Relaxed surfaces of ScPtCu2 (Pmmn)

Miller indices refer to the conventional cell with roughly a = 5.4 Å, b = 4.4 Å, c = 4.8 Å. A slab's termination, or an adsorbate's site, needn't be the most stable one. Unless it was free, the lattice is the bulk crystal's, which may come from another functional.

A (201) slab (16 Cu, 8 Pt and 8 Sc atoms), relaxed in RPBE:
32
Lattice="4.5906 0 0 0 11.2991 0 0 0 22.9213" pbc="T T F"
Pt 2.295 1.419 7.519
Sc 2.295 7.136 7.601
Cu 2.295 4.178 7.725
Cu 2.295 10.037 7.681
Cu 0 11.174 8.139
Cu 0 5.492 8.231
Pt 0 8.575 8.194
Sc 0 2.65 8.281
Pt 2.295 5.725 9.835
Sc 2.295 0.346 9.919
Cu 2.295 8.661 9.876
Cu 2.295 3.081 10.071
Sc 0 7.118 10.477
Cu 0 10.007 10.545
Cu 0 4.338 10.704
Pt 0 1.699 10.794
Pt 2.295 10.021 12.127
Cu 2.295 7.382 12.218
Cu 2.295 1.713 12.376
Sc 2.295 4.602 12.445
Cu 0 8.639 12.85
Sc 0 0.075 13.002
Cu 0 3.059 13.045
Pt 0 5.995 13.087
Sc 2.295 9.07 14.64
Pt 2.295 3.145 14.727
Cu 2.295 6.227 14.691
Cu 2.295 0.546 14.782
Cu 0 1.683 15.24
Cu 0 7.541 15.196
Sc 0 4.584 15.32
Pt 0 10.301 15.402

A (201) slab with O added as an adsorbate (32 Cu, 1 O, 16 Pt and 16 Sc atoms), relaxed in RPBE with the first 32 atoms held:
65
Lattice="9.1812 0 0 0 11.2991 0 0 0 22.9213" pbc="T T F"
Pt 2.295 1.419 6.269
Pt 6.886 1.419 6.269
Sc 2.295 7.136 6.351
Sc 6.886 7.136 6.351
Cu 2.295 10.037 6.431
Cu 6.886 10.037 6.431
Cu 2.295 4.178 6.475
Cu 6.886 4.178 6.475
Pt 0 8.575 6.944
Pt 4.591 8.575 6.944
Cu 0 11.174 6.889
Cu 4.591 11.174 6.889
Sc 0 2.65 7.031
Sc 4.591 2.65 7.031
Cu 0 5.492 6.981
Cu 4.591 5.492 6.981
Pt 2.295 5.725 8.585
Pt 6.886 5.725 8.585
Cu 2.295 8.661 8.626
Cu 6.886 8.661 8.626
Sc 2.295 0.346 8.669
Sc 6.886 0.346 8.669
Cu 2.295 3.081 8.821
Cu 6.886 3.081 8.821
Sc 0 7.118 9.227
Sc 4.591 7.118 9.227
Cu 0 10.007 9.295
Cu 4.591 10.007 9.295
Pt 0 1.699 9.544
Pt 4.591 1.699 9.544
Cu 0 4.338 9.454
Cu 4.591 4.338 9.454
Pt 2.295 10.043 10.846
Cu 2.295 1.684 10.934
Pt 6.886 10.086 10.909
Cu 2.295 7.402 10.956
Cu 6.886 7.401 11.007
Cu 6.886 1.72 11.142
Sc 2.295 4.61 11.178
Sc 6.886 4.619 11.185
Cu 4.593 8.646 11.548
Cu 9.179 8.646 11.548
Sc 0.048 0.111 11.82
Sc 4.542 0.111 11.82
Cu 4.603 3.072 11.847
Cu 9.169 3.072 11.847
Pt 4.597 5.972 11.924
Pt 9.175 5.972 11.924
Pt 2.295 2.608 13.258
Cu 2.295 6.585 13.328
Sc 6.886 9.096 13.371
Sc 2.295 9.312 13.356
Cu 6.886 0.573 13.517
Pt 6.886 3.222 13.489
Cu 6.886 6.094 13.494
Cu 4.616 7.667 13.881
Cu 9.156 7.667 13.881
Cu 4.667 1.708 14.078
Cu 9.105 1.708 14.078
Sc 0.587 4.549 14.195
Sc 4.003 4.549 14.195
Pt 4.611 10.366 14.238
Pt 9.161 10.366 14.238
Cu 2.295 0.455 14.575
O 2.295 5.212 14.937

A (201) slab with O added as an adsorbate (32 Cu, 1 O, 16 Pt and 16 Sc atoms), relaxed in RPBE with the first 32 atoms held:
65
Lattice="9.1812 0 0 0 11.2991 0 0 0 22.9213" pbc="T T F"
Pt 2.295 1.419 6.269
Pt 6.886 1.419 6.269
Sc 2.295 7.136 6.351
Sc 6.886 7.136 6.351
Cu 2.295 10.037 6.431
Cu 6.886 10.037 6.431
Cu 2.295 4.178 6.475
Cu 6.886 4.178 6.475
Pt 0 8.575 6.944
Pt 4.591 8.575 6.944
Cu 0 11.174 6.889
Cu 4.591 11.174 6.889
Sc 0 2.65 7.031
Sc 4.591 2.65 7.031
Cu 0 5.492 6.981
Cu 4.591 5.492 6.981
Pt 2.295 5.725 8.585
Pt 6.886 5.725 8.585
Cu 2.295 8.661 8.626
Cu 6.886 8.661 8.626
Sc 2.295 0.346 8.669
Sc 6.886 0.346 8.669
Cu 2.295 3.081 8.821
Cu 6.886 3.081 8.821
Sc 0 7.118 9.227
Sc 4.591 7.118 9.227
Cu 0 10.007 9.295
Cu 4.591 10.007 9.295
Pt 0 1.699 9.544
Pt 4.591 1.699 9.544
Cu 0 4.338 9.454
Cu 4.591 4.338 9.454
Pt 2.296 10.006 10.877
Pt 6.885 10.029 10.874
Cu 2.278 7.363 11.007
Cu 6.855 7.378 10.968
Cu 2.291 1.698 11.112
Cu 6.89 1.707 11.13
Sc 2.288 4.601 11.183
Sc 6.859 4.602 11.177
Cu 4.594 8.645 11.582
Cu 9.176 8.617 11.646
Sc 0.009 0.067 11.747
Sc 4.591 0.073 11.757
Cu 4.586 3.051 11.787
Cu 9.179 3.079 11.822
Pt 9.135 5.978 11.798
Pt 4.543 6.005 11.867
Pt 2.344 3.084 13.43
Cu 6.888 6.206 13.384
Sc 2.328 9.08 13.383
Sc 6.901 9.084 13.372
Cu 6.906 0.55 13.531
Pt 6.893 3.141 13.466
Cu 2.388 6.184 13.516
Cu 2.316 0.515 13.555
Cu 4.649 7.563 13.932
Cu 0.03 1.686 13.988
Cu 4.62 1.668 13.979
Cu 9.17 7.599 14.011
Sc 4.644 4.536 14.072
Pt 0.015 10.318 14.132
Sc 0.112 4.662 14.211
Pt 4.602 10.298 14.166
O 0.999 6.19 14.959

A (201) slab with O2H added as an adsorbate (32 Cu, 1 H, 2 O, 16 Pt and 16 Sc atoms), relaxed in RPBE with the first 32 atoms held:
67
Lattice="9.1812 0 0 0 11.2991 0 0 0 22.9213" pbc="T T F"
Pt 2.295 1.419 6.269
Pt 6.886 1.419 6.269
Sc 2.295 7.136 6.351
Sc 6.886 7.136 6.351
Cu 2.295 10.037 6.431
Cu 6.886 10.037 6.431
Cu 2.295 4.178 6.475
Cu 6.886 4.178 6.475
Pt 0 8.575 6.944
Pt 4.591 8.575 6.944
Cu 0 11.174 6.889
Cu 4.591 11.174 6.889
Sc 0 2.65 7.031
Sc 4.591 2.65 7.031
Cu 0 5.492 6.981
Cu 4.591 5.492 6.981
Pt 2.295 5.725 8.585
Pt 6.886 5.725 8.585
Cu 2.295 8.661 8.626
Cu 6.886 8.661 8.626
Sc 2.295 0.346 8.669
Sc 6.886 0.346 8.669
Cu 2.295 3.081 8.821
Cu 6.886 3.081 8.821
Sc 0 7.118 9.227
Sc 4.591 7.118 9.227
Cu 0 10.007 9.295
Cu 4.591 10.007 9.295
Pt 0 1.699 9.544
Pt 4.591 1.699 9.544
Cu 0 4.338 9.454
Cu 4.591 4.338 9.454
Pt 2.295 10.015 10.875
Pt 6.888 10.016 10.877
Cu 2.294 7.373 10.965
Cu 6.889 7.374 10.965
Cu 2.289 1.706 11.12
Cu 6.892 1.701 11.114
Sc 2.292 4.603 11.175
Sc 6.893 4.604 11.172
Cu 0.001 8.627 11.573
Cu 4.592 8.633 11.592
Sc 4.589 0.068 11.747
Sc 0.001 0.065 11.755
Cu 4.59 3.062 11.782
Pt 4.596 5.988 11.836
Cu 0.001 3.082 11.857
Pt 0.004 5.968 11.872
Pt 2.311 3.143 13.445
Pt 6.866 3.128 13.423
Cu 2.296 6.217 13.393
Cu 6.904 6.217 13.408
Sc 2.299 9.074 13.384
Sc 6.883 9.069 13.387
Cu 2.297 0.543 13.523
Cu 6.88 0.533 13.519
Cu 4.594 7.539 13.93
Cu 9.174 7.566 13.902
Cu 4.588 1.675 13.963
Cu 9.179 1.658 13.984
Sc 4.6 4.569 14.064
Pt 0.001 10.288 14.157
Pt 4.591 10.293 14.15
Sc 0 4.565 14.424
O 8.684 4.16 16.3
O 0.491 5.275 16.478
H 9.094 6.004 16.785

A (201) slab with O2H added as an adsorbate (32 Cu, 1 H, 2 O, 16 Pt and 16 Sc atoms), relaxed in RPBE with the first 32 atoms held:
67
Lattice="9.1812 0 0 0 11.2991 0 0 0 22.9213" pbc="T T F"
Pt 2.295 1.419 6.269
Pt 6.886 1.419 6.269
Sc 2.295 7.136 6.351
Sc 6.886 7.136 6.351
Cu 2.295 10.037 6.431
Cu 6.886 10.037 6.431
Cu 2.295 4.178 6.475
Cu 6.886 4.178 6.475
Pt 0 8.575 6.944
Pt 4.591 8.575 6.944
Cu 0 11.174 6.889
Cu 4.591 11.174 6.889
Sc 0 2.65 7.031
Sc 4.591 2.65 7.031
Cu 0 5.492 6.981
Cu 4.591 5.492 6.981
Pt 2.295 5.725 8.585
Pt 6.886 5.725 8.585
Cu 2.295 8.661 8.626
Cu 6.886 8.661 8.626
Sc 2.295 0.346 8.669
Sc 6.886 0.346 8.669
Cu 2.295 3.081 8.821
Cu 6.886 3.081 8.821
Sc 0 7.118 9.227
Sc 4.591 7.118 9.227
Cu 0 10.007 9.295
Cu 4.591 10.007 9.295
Pt 0 1.699 9.544
Pt 4.591 1.699 9.544
Cu 0 4.338 9.454
Cu 4.591 4.338 9.454
Pt 2.286 10.021 10.866
Pt 6.893 10.035 10.878
Cu 2.273 7.377 10.954
Cu 6.903 7.386 10.95
Cu 2.303 1.709 11.125
Cu 6.9 1.725 11.138
Sc 2.309 4.594 11.157
Sc 6.891 4.596 11.169
Cu 4.59 8.646 11.567
Cu 9.18 8.592 11.687
Sc 0.002 0.084 11.771
Sc 4.575 0.073 11.756
Cu 4.673 3.028 11.803
Pt 4.607 6 11.804
Cu 0.028 3.065 11.863
Pt 0.006 5.949 11.907
Cu 2.34 6.224 13.311
Cu 6.865 6.233 13.34
Pt 2.331 3.164 13.432
Sc 2.3 9.097 13.355
Sc 6.887 9.075 13.366
Cu 6.838 0.515 13.471
Cu 2.232 0.569 13.547
Pt 6.725 3.155 13.518
Cu 4.598 7.543 13.903
Cu 4.523 1.632 13.986
Sc 4.551 4.558 14.037
Cu 0.001 7.582 14.099
Pt 0.017 10.279 14.124
Cu 9.14 1.591 14.246
Pt 4.583 10.267 14.159
Sc 0.057 4.629 14.475
O 8.249 3.12 15.082
O 0.22 6.242 15.68
H 9.109 6.558 16.546

A (201) slab (32 Cu, 16 Pt and 16 Sc atoms), relaxed in RPBE with the first 32 atoms held:
64
Lattice="9.1812 0 0 0 11.2991 0 0 0 22.9213" pbc="T T F"
Pt 2.295 1.419 6.269
Pt 6.886 1.419 6.269
Sc 2.295 7.136 6.351
Sc 6.886 7.136 6.351
Cu 2.295 10.037 6.431
Cu 6.886 10.037 6.431
Cu 2.295 4.178 6.475
Cu 6.886 4.178 6.475
Pt 0 8.575 6.944
Pt 4.591 8.575 6.944
Cu 0 11.174 6.889
Cu 4.591 11.174 6.889
Sc 0 2.65 7.031
Sc 4.591 2.65 7.031
Cu 0 5.492 6.981
Cu 4.591 5.492 6.981
Pt 2.295 5.725 8.585
Pt 6.886 5.725 8.585
Cu 2.295 8.661 8.626
Cu 6.886 8.661 8.626
Sc 2.295 0.346 8.669
Sc 6.886 0.346 8.669
Cu 2.295 3.081 8.821
Cu 6.886 3.081 8.821
Sc 0 7.118 9.227
Sc 4.591 7.118 9.227
Cu 0 10.007 9.295
Cu 4.591 10.007 9.295
Pt 0 1.699 9.544
Pt 4.591 1.699 9.544
Cu 0 4.338 9.454
Cu 4.591 4.338 9.454
Pt 2.295 10.018 10.879
Pt 6.886 10.018 10.879
Cu 2.295 7.378 10.973
Cu 6.886 7.378 10.973
Cu 2.295 1.711 11.13
Cu 6.886 1.711 11.13
Sc 2.295 4.605 11.191
Sc 6.886 4.605 11.191
Cu 0 8.635 11.599
Cu 4.59 8.635 11.601
Sc 0 0.071 11.753
Sc 4.591 0.071 11.752
Cu 0 3.057 11.793
Cu 4.591 3.057 11.794
Pt 0 5.994 11.836
Pt 4.591 5.994 11.838
Cu 2.295 6.226 13.439
Cu 6.886 6.225 13.439
Sc 2.295 9.067 13.396
Sc 6.886 9.068 13.396
Cu 2.296 0.543 13.527
Cu 6.885 0.543 13.527
Pt 2.295 3.141 13.472
Pt 6.886 3.141 13.473
Cu 0 7.54 13.944
Cu 4.591 7.539 13.945
Cu 0 1.682 13.986
Cu 4.59 1.681 13.985
Sc 0 4.58 14.064
Sc 4.59 4.58 14.067
Pt 0 10.3 14.154
Pt 4.59 10.301 14.154

A (010) slab (8 Cu, 4 Pt and 4 Sc atoms), relaxed in RPBE:
16
Lattice="4.953 0 0 0 5.4351 0 0 0 21.7859" pbc="T T F"
Pt 1.744 0 7.527
Cu 4.24 1.262 7.517
Sc 1.807 2.718 7.45
Cu 4.24 4.173 7.517
Cu 0.738 1.386 9.739
Pt 3.344 2.718 9.717
Cu 0.738 4.049 9.739
Sc 3.164 0 9.798
Cu 4.215 1.331 12.047
Sc 1.79 2.718 11.988
Cu 4.215 4.104 12.047
Pt 1.609 0 12.068
Sc 3.146 0 14.336
Cu 0.713 1.456 14.269
Pt 3.209 2.718 14.259
Cu 0.713 3.98 14.269

A (010) slab with O added as an adsorbate (16 Cu, 1 O, 8 Pt and 8 Sc atoms), relaxed in RPBE with the first 16 atoms held:
33
Lattice="4.953 5.4351 0 -4.953 5.4351 0 0 0 21.7859" pbc="T T F"
Sc 1.807 2.718 6.2
Sc 1.807 8.153 6.2
Cu -0.713 1.262 6.267
Cu -0.713 4.173 6.267
Pt -3.209 5.435 6.277
Pt 1.744 5.435 6.277
Cu -0.713 6.697 6.267
Cu -0.713 9.608 6.267
Cu 0.738 1.386 8.489
Pt -1.609 2.718 8.467
Cu 0.738 4.049 8.489
Sc -1.79 5.435 8.548
Sc 3.164 5.435 8.548
Cu 0.738 6.821 8.489
Pt -1.609 8.153 8.467
Cu 0.738 9.484 8.489
Sc 1.747 2.693 10.726
Sc 1.747 8.177 10.726
Cu -0.753 4.086 10.787
Pt -3.32 5.435 10.799
Pt 1.574 5.435 10.765
Cu -0.753 6.785 10.787
Cu -0.797 1.287 10.871
Cu -0.797 9.583 10.871
Cu 0.698 1.227 12.998
Pt -1.818 2.69 12.958
Pt -1.818 8.18 12.958
Cu 0.698 9.643 12.998
Cu 0.635 3.574 13.102
Cu 0.635 7.296 13.102
Sc -1.396 5.435 13.211
Sc 2.553 5.435 13.31
O 0.55 5.435 13.923

A (010) slab with O2H added as an adsorbate (16 Cu, 1 H, 2 O, 8 Pt and 8 Sc atoms), relaxed in RPBE with the first 16 atoms held:
35
Lattice="4.953 5.4351 0 -4.953 5.4351 0 0 0 21.7859" pbc="T T F"
Sc 1.807 2.718 6.2
Sc 1.807 8.153 6.2
Cu -0.713 1.262 6.267
Cu -0.713 4.173 6.267
Pt -3.209 5.435 6.277
Pt 1.744 5.435 6.277
Cu -0.713 6.697 6.267
Cu -0.713 9.608 6.267
Cu 0.738 1.386 8.489
Pt -1.609 2.718 8.467
Cu 0.738 4.049 8.489
Sc -1.79 5.435 8.548
Sc 3.164 5.435 8.548
Cu 0.738 6.821 8.489
Pt -1.609 8.153 8.467
Cu 0.738 9.484 8.489
Sc 1.764 2.724 10.713
Sc 1.764 8.146 10.712
Cu -0.748 1.336 10.777
Pt -3.346 5.435 10.835
Pt 1.558 5.435 10.804
Cu -0.789 6.742 10.847
Cu -0.749 9.536 10.776
Cu -0.79 4.13 10.85
Cu 0.7 1.422 12.977
Pt -1.773 2.69 12.956
Cu 0.711 3.93 12.979
Sc 3.133 5.436 13.049
Cu 0.71 6.94 12.978
Pt -1.771 8.181 12.956
Cu 0.699 9.448 12.977
Sc -1.779 5.434 13.452
O -1.344 5.428 15.28
O -1 5.057 16.614
H -1.086 5.919 17.069

A (010) slab with O2H added as an adsorbate (16 Cu, 1 H, 2 O, 8 Pt and 8 Sc atoms), relaxed in RPBE with the first 16 atoms held:
35
Lattice="4.953 5.4351 0 -4.953 5.4351 0 0 0 21.7859" pbc="T T F"
Sc 1.807 2.718 6.2
Sc 1.807 8.153 6.2
Cu -0.713 1.262 6.267
Cu -0.713 4.173 6.267
Pt -3.209 5.435 6.277
Pt 1.744 5.435 6.277
Cu -0.713 6.697 6.267
Cu -0.713 9.608 6.267
Cu 0.738 1.386 8.489
Pt -1.609 2.718 8.467
Cu 0.738 4.049 8.489
Sc -1.79 5.435 8.548
Sc 3.164 5.435 8.548
Cu 0.738 6.821 8.489
Pt -1.609 8.153 8.467
Cu 0.738 9.484 8.489
Sc 1.787 2.716 10.724
Sc 1.758 8.154 10.69
Cu -0.761 4.106 10.752
Pt -3.364 5.442 10.805
Pt 1.608 5.442 10.807
Cu -0.772 6.737 10.798
Cu -0.731 1.32 10.865
Cu -0.782 9.571 10.894
Pt -1.774 2.706 12.92
Cu 0.627 4.119 12.929
Cu 0.722 9.253 12.938
Cu 0.718 6.78 12.966
Pt -1.699 8.21 12.961
Cu 0.626 1.586 13.117
Sc -1.902 5.411 13.223
Sc 3.181 5.441 13.474
O -2.762 6.772 14.248
O 3.638 5.414 15.286
H 4.009 5.516 16.17

A (010) slab (16 Cu, 8 Pt and 8 Sc atoms), relaxed in RPBE with the first 16 atoms held:
32
Lattice="4.953 5.4351 0 -4.953 5.4351 0 0 0 21.7859" pbc="T T F"
Sc 1.807 2.718 6.2
Sc 1.807 8.153 6.2
Cu -0.713 1.262 6.267
Cu -0.713 4.173 6.267
Pt -3.209 5.435 6.277
Pt 1.744 5.435 6.277
Cu -0.713 6.697 6.267
Cu -0.713 9.608 6.267
Cu 0.738 1.386 8.489
Pt -1.609 2.718 8.467
Cu 0.738 4.049 8.489
Sc -1.79 5.435 8.548
Sc 3.164 5.435 8.548
Cu 0.738 6.821 8.489
Pt -1.609 8.153 8.467
Cu 0.738 9.484 8.489
Sc 1.789 2.717 10.738
Sc 1.789 8.153 10.737
Cu -0.743 1.331 10.797
Cu -0.744 4.103 10.797
Pt -3.35 5.435 10.817
Pt 1.602 5.435 10.815
Cu -0.745 6.766 10.797
Cu -0.743 9.539 10.797
Cu 0.71 1.456 13.009
Pt -1.747 2.717 13.012
Cu 0.71 3.981 13.012
Cu 0.71 6.889 13.012
Pt -1.747 8.153 13.013
Cu 0.71 9.414 13.009
Sc -1.808 5.435 13.082
Sc 3.142 5.435 13.08
